Relaxed structures from a DFT study of these cases:
- Zn (P63/mmc)
- pseudomorphic Zn on Au(111)

They can include metastable forms and reference structures, such as a clean host or a free molecule. Learned potentials proposed many of the starting structures, and made any amorphous part.

Whole layers (Au8Zn), relaxed in r2SCAN+rVV10 with the first 2 atoms held:
9
Lattice="2.8996 0 0 1.4498 2.5112 0 0 0 38.6" pbc="T T F"
Au 1.45 0.837 2
Au 2.9 1.674 4.367
Au 0 0 6.732
Au 1.45 0.838 9.113
Au 2.9 1.675 11.489
Au 2.9 0.001 13.871
Au 1.45 0.838 16.254
Au 2.9 1.675 18.672
Zn 2.9 0.001 20.856

Whole layers (Au8Zn), relaxed in r2SCAN+rVV10 with the first 2 atoms held:
9
Lattice="2.8996 0 0 1.4498 2.5112 0 0 0 38.6" pbc="T T F"
Au 1.45 0.837 2
Au 2.9 1.674 4.367
Au 4.346 2.51 6.731
Au 1.444 0.835 9.112
Au 2.89 1.671 11.487
Au 4.338 2.507 13.868
Au 1.436 0.832 16.247
Au 2.885 1.669 18.669
Zn 1.435 0.832 20.862

Whole layers (Au8Zn), relaxed in PBEsol with the first 2 atoms held:
9
Lattice="2.8872 0 0 1.4436 2.5004 0 0 0 38.4352" pbc="T T F"
Au 1.444 0.834 1.992
Au 2.887 1.667 4.349
Au 4.329 2.5 6.699
Au 1.439 0.832 9.065
Au 2.881 1.665 11.426
Au 4.323 2.498 13.793
Au 1.434 0.83 16.159
Au 2.877 1.663 18.56
Zn 1.433 0.83 20.748

Whole layers (Au8Zn), relaxed in rev-vdW-DF2 with the first 2 atoms held:
9
Lattice="2.9225 0 0 1.4612 2.5309 0 0 0 38.9042" pbc="T T F"
Au 1.461 0.844 2.016
Au 2.922 1.687 4.402
Au 0.007 0.003 6.783
Au 1.476 0.849 9.181
Au 2.944 1.695 11.574
Au 0.027 0.01 13.973
Au 1.492 0.855 16.369
Au 2.956 1.7 18.809
Zn 1.495 0.857 21.05

Whole layers (Au8Zn), relaxed in RPBE with the first 2 atoms held:
9
Lattice="2.9686 0 0 1.4843 2.5709 0 0 0 39.5179" pbc="T T F"
Au 1.484 0.857 2.048
Au 2.969 1.714 4.471
Au 0.004 0.001 6.889
Au 1.492 0.86 9.328
Au 2.98 1.718 11.76
Au 0.015 0.005 14.199
Au 1.501 0.863 16.634
Au 2.987 1.72 19.12
Zn 1.503 0.864 21.4

Whole layers (Au8Zn2), relaxed in PBEsol with the first 2 atoms held:
10
Lattice="2.8872 0 0 1.4436 2.5004 0 0 0 38.4352" pbc="T T F"
Au 1.444 0.834 1.992
Au 2.887 1.667 4.349
Au 0.001 0 6.699
Au 1.444 0.834 9.059
Au 2.887 1.667 11.418
Au 2.887 0 13.777
Au 1.443 0.834 16.135
Au 2.885 1.668 18.525
Zn 1.441 0.834 20.63
Zn 2.884 1.668 22.71

Whole layers (Au8Zn2), relaxed in rev-vdW-DF2 with the first 2 atoms held:
10
Lattice="2.9225 0 0 1.4612 2.5309 0 0 0 38.9042" pbc="T T F"
Au 1.461 0.844 2.016
Au 2.922 1.687 4.402
Au 0.002 0 6.782
Au 1.466 0.844 9.172
Au 2.929 1.687 11.561
Au 0.008 0 13.951
Au 1.47 0.844 16.338
Au 2.932 1.687 18.759
Zn 1.47 0.844 20.893
Zn 2.931 1.687 23.037

Whole layers (Au8Zn2), relaxed in RPBE with the first 2 atoms held:
10
Lattice="2.9686 0 0 1.4843 2.5709 0 0 0 39.5179" pbc="T T F"
Au 1.484 0.857 2.048
Au 2.969 1.714 4.471
Au 1.487 2.57 6.889
Au 1.489 0.855 9.317
Au 2.976 1.711 11.744
Au 1.493 2.567 14.172
Au 1.493 0.853 16.599
Au 2.977 1.71 19.061
Zn 1.492 0.852 21.228
Zn 2.975 1.709 23.435

Whole layers (Au8Zn2), relaxed in r2SCAN+rVV10 with the first 2 atoms held:
10
Lattice="2.8996 0 0 1.4498 2.5112 0 0 0 38.6" pbc="T T F"
Au 1.45 0.837 2
Au 2.9 1.674 4.367
Au 1.46 2.508 6.73
Au 1.471 0.831 9.102
Au 2.93 1.666 11.472
Au 1.488 2.501 13.844
Au 1.494 0.826 16.216
Au 2.949 1.661 18.62
Zn 1.5 2.498 20.728
Zn 1.501 0.824 22.818

Whole layers (Au8Zn2), relaxed in r2SCAN+rVV10 with the first 2 atoms held:
10
Lattice="2.8996 0 0 1.4498 2.5112 0 0 0 38.6" pbc="T T F"
Au 1.45 0.837 2
Au 2.9 1.674 4.367
Au 0.001 0 6.73
Au 1.452 0.838 9.102
Au 2.902 1.675 11.473
Au 0.003 0.002 13.844
Au 1.454 0.84 16.216
Au 2.904 1.677 18.613
Zn 0.004 0.003 20.706
Zn 2.904 1.677 22.78

Whole layers (Au8Zn2), relaxed in r2SCAN+rVV10 with the first 2 atoms held:
10
Lattice="2.8996 0 0 1.4498 2.5112 0 0 0 38.6" pbc="T T F"
Au 1.45 0.837 2
Au 2.9 1.674 4.367
Au 2.898 0.001 6.73
Au 1.446 0.838 9.102
Au 2.893 1.676 11.473
Au 2.891 0.002 13.844
Au 1.439 0.839 16.215
Au 2.888 1.677 18.617
Zn 1.438 0.84 20.714
Zn 2.887 1.677 22.787

Whole layers (Au8Zn2), relaxed in r2SCAN+rVV10 with the first 2 atoms held:
10
Lattice="2.8996 0 0 1.4498 2.5112 0 0 0 38.6" pbc="T T F"
Au 1.45 0.837 2
Au 2.9 1.674 4.367
Au 0.002 0.001 6.731
Au 1.452 0.84 9.103
Au 2.901 1.678 11.475
Au 2.9 0.006 13.846
Au 1.449 0.846 16.218
Au 2.897 1.684 18.628
Zn 1.447 0.847 20.739
Zn 2.897 0.01 22.83

Whole layers (Au8Zn3), relaxed in PBEsol with the first 2 atoms held:
11
Lattice="2.8872 0 0 1.4436 2.5004 0 0 0 38.4352" pbc="T T F"
Au 1.444 0.834 1.992
Au 2.887 1.667 4.349
Au 0.001 0 6.698
Au 1.446 0.833 9.056
Au 2.891 1.666 11.415
Au 1.449 2.5 13.773
Au 1.45 0.833 16.134
Au 2.895 1.666 18.537
Zn 1.452 0.832 20.642
Zn 2.896 1.666 22.699
Zn 1.453 0.832 24.814

Whole layers (Au8Zn3), relaxed in rev-vdW-DF2 with the first 2 atoms held:
11
Lattice="2.9225 0 0 1.4612 2.5309 0 0 0 38.9042" pbc="T T F"
Au 1.461 0.844 2.016
Au 2.922 1.687 4.402
Au 0.002 0 6.781
Au 1.466 0.843 9.168
Au 2.93 1.687 11.556
Au 1.47 2.53 13.943
Au 1.472 0.843 16.333
Au 2.935 1.686 18.765
Zn 1.474 0.843 20.897
Zn 2.935 1.686 22.991
Zn 1.474 0.843 25.164

Whole layers (Au8Zn3), relaxed in RPBE with the first 2 atoms held:
11
Lattice="2.9686 0 0 1.4843 2.5709 0 0 0 39.5179" pbc="T T F"
Au 1.484 0.857 2.048
Au 2.969 1.714 4.471
Au 0.001 0 6.888
Au 1.487 0.857 9.311
Au 2.972 1.714 11.737
Au 1.489 2.57 14.162
Au 1.49 0.856 16.589
Au 2.975 1.712 19.064
Zn 1.492 0.855 21.226
Zn 2.977 1.711 23.38
Zn 1.495 0.854 25.616

Whole layers (Au8Zn3), relaxed in r2SCAN+rVV10 with the first 2 atoms held:
11
Lattice="2.8996 0 0 1.4498 2.5112 0 0 0 38.6" pbc="T T F"
Au 1.45 0.837 2
Au 2.9 1.674 4.367
Au 2.897 0.003 6.729
Au 1.445 0.844 9.097
Au 2.894 1.684 11.465
Au 2.893 0.012 13.833
Au 1.443 0.851 16.206
Au 2.892 1.689 18.623
Zn 2.892 0.015 20.736
Zn 1.442 0.852 22.806
Zn 2.892 1.689 24.946

Whole layers (Au8Zn3), relaxed in r2SCAN+rVV10 with the first 2 atoms held:
11
Lattice="2.8996 0 0 1.4498 2.5112 0 0 0 38.6" pbc="T T F"
Au 1.45 0.837 2
Au 2.9 1.674 4.367
Au 2.899 0.002 6.729
Au 1.447 0.841 9.097
Au 2.896 1.679 11.467
Au 2.895 0.007 13.836
Au 1.445 0.845 16.21
Au 2.894 1.683 18.625
Zn 2.894 0.009 20.733
Zn 1.444 0.846 22.789
Zn 2.894 0.009 24.905

Whole layers (Au8Zn3), relaxed in r2SCAN+rVV10 with the first 2 atoms held:
11
Lattice="2.8996 0 0 1.4498 2.5112 0 0 0 38.6" pbc="T T F"
Au 1.45 0.837 2
Au 2.9 1.674 4.367
Au 1.451 2.51 6.728
Au 1.452 0.835 9.096
Au 2.902 1.671 11.465
Au 1.452 2.507 13.834
Au 1.452 0.832 16.207
Au 2.902 1.668 18.617
Zn 1.453 2.505 20.707
Zn 2.904 1.668 22.753
Zn 1.454 2.504 24.86

Whole layers (Au8Zn3), relaxed in r2SCAN+rVV10 with the first 2 atoms held:
11
Lattice="2.8996 0 0 1.4498 2.5112 0 0 0 38.6" pbc="T T F"
Au 1.45 0.837 2
Au 2.9 1.674 4.367
Au 2.894 0 6.729
Au 1.438 0.837 9.098
Au 2.883 1.674 11.468
Au 2.878 0 13.836
Au 1.424 0.837 16.21
Au 2.872 1.674 18.62
Zn 2.871 0 20.711
Zn 2.87 1.674 22.771
Zn 1.42 0.837 24.897

Whole layers (Au8Zn3), relaxed in r2SCAN+rVV10 with the first 2 atoms held:
11
Lattice="2.8996 0 0 1.4498 2.5112 0 0 0 38.6" pbc="T T F"
Au 1.45 0.837 2
Au 2.9 1.674 4.367
Au 0 0 6.729
Au 1.451 0.838 9.098
Au 2.902 1.675 11.468
Au 0.004 0.003 13.836
Au 1.454 0.841 16.209
Au 2.905 1.678 18.625
Zn 1.455 0.842 20.718
Zn 2.903 1.679 22.777
Zn 2.902 0.005 24.903

Whole layers (Au8Zn3), relaxed in r2SCAN+rVV10 with the first 2 atoms held:
11
Lattice="2.8996 0 0 1.4498 2.5112 0 0 0 38.6" pbc="T T F"
Au 1.45 0.837 2
Au 2.9 1.674 4.367
Au 4.347 2.51 6.729
Au 1.446 0.835 9.098
Au 2.894 1.672 11.469
Au 4.342 2.508 13.838
Au 1.44 0.834 16.212
Au 2.889 1.67 18.627
Zn 1.439 0.832 20.722
Zn 2.889 1.669 22.767
Zn 1.439 0.831 24.874

Whole layers (Au8Zn3), relaxed in r2SCAN+rVV10 with the first 2 atoms held:
11
Lattice="2.8996 0 0 1.4498 2.5112 0 0 0 38.6" pbc="T T F"
Au 1.45 0.837 2
Au 2.9 1.674 4.367
Au 1.45 2.509 6.729
Au 1.451 0.832 9.097
Au 2.901 1.667 11.467
Au 1.452 2.503 13.836
Au 1.452 0.828 16.209
Au 2.902 1.665 18.628
Zn 1.452 0.828 20.741
Zn 1.452 2.502 22.795
Zn 1.453 0.828 24.91

Whole layers (Au8Zn3), relaxed in r2SCAN+rVV10 with the first 2 atoms held:
11
Lattice="2.8996 0 0 1.4498 2.5112 0 0 0 38.6" pbc="T T F"
Au 1.45 0.837 2
Au 2.9 1.674 4.367
Au 0.003 0.002 6.729
Au 1.456 0.842 9.096
Au 2.908 1.681 11.465
Au 0.011 0.008 13.833
Au 1.463 0.845 16.204
Au 2.914 1.682 18.625
Zn 1.465 0.846 20.742
Zn 0.017 0.009 22.811
Zn 2.918 1.684 24.95

Whole layers (Au8Zn), relaxed in r2SCAN+rVV10 with the first 2 atoms held:
9
Lattice="2.8996 0 0 1.4498 2.5112 0 0 0 38.6" pbc="T T F"
Au 1.45 0.837 2
Au 2.9 1.674 4.367
Au 0 0 6.726
Au 1.45 0.837 9.103
Au 2.9 1.674 11.471
Au 2.9 0.001 13.857
Au 1.45 0.838 16.268
Zn 2.9 1.675 18.328
Au 2.9 0.001 20.404

Whole layers (Au8Zn), relaxed in r2SCAN+rVV10 with the first 2 atoms held:
9
Lattice="2.8996 0 0 1.4498 2.5112 0 0 0 38.6" pbc="T T F"
Au 1.45 0.837 2
Au 2.9 1.674 4.367
Au 4.348 2.511 6.725
Au 1.446 0.836 9.101
Au 2.896 1.673 11.469
Au 4.345 2.51 13.856
Au 1.445 0.837 16.264
Zn 2.895 1.673 18.325
Au 1.446 0.836 20.395

Whole layers (Au8Zn), relaxed in PBEsol with the first 2 atoms held:
9
Lattice="2.8872 0 0 1.4436 2.5004 0 0 0 38.4352" pbc="T T F"
Au 1.444 0.834 1.992
Au 2.887 1.667 4.349
Au 0 0 6.698
Au 1.444 0.834 9.064
Au 2.887 1.667 11.423
Au 2.887 0 13.797
Au 1.444 0.834 16.197
Zn 2.887 1.668 18.27
Au 2.887 0.001 20.355

Whole layers (Au8Zn), relaxed in rev-vdW-DF2 with the first 2 atoms held:
9
Lattice="2.9225 0 0 1.4612 2.5309 0 0 0 38.9042" pbc="T T F"
Au 1.461 0.844 2.016
Au 2.922 1.687 4.402
Au 0 0 6.778
Au 1.461 0.843 9.171
Au 2.923 1.687 11.557
Au 1.461 2.531 13.96
Au 1.461 0.843 16.388
Zn 2.923 1.687 18.483
Au 1.462 2.53 20.594

Whole layers (Au8Zn), relaxed in RPBE with the first 2 atoms held:
9
Lattice="2.9686 0 0 1.4843 2.5709 0 0 0 39.5179" pbc="T T F"
Au 1.484 0.857 2.048
Au 2.969 1.714 4.471
Au 0 0 6.886
Au 1.484 0.857 9.32
Au 2.969 1.714 11.744
Au 0 0.001 14.189
Au 1.484 0.858 16.663
Zn 2.969 1.715 18.785
Au 2.969 0.001 20.929
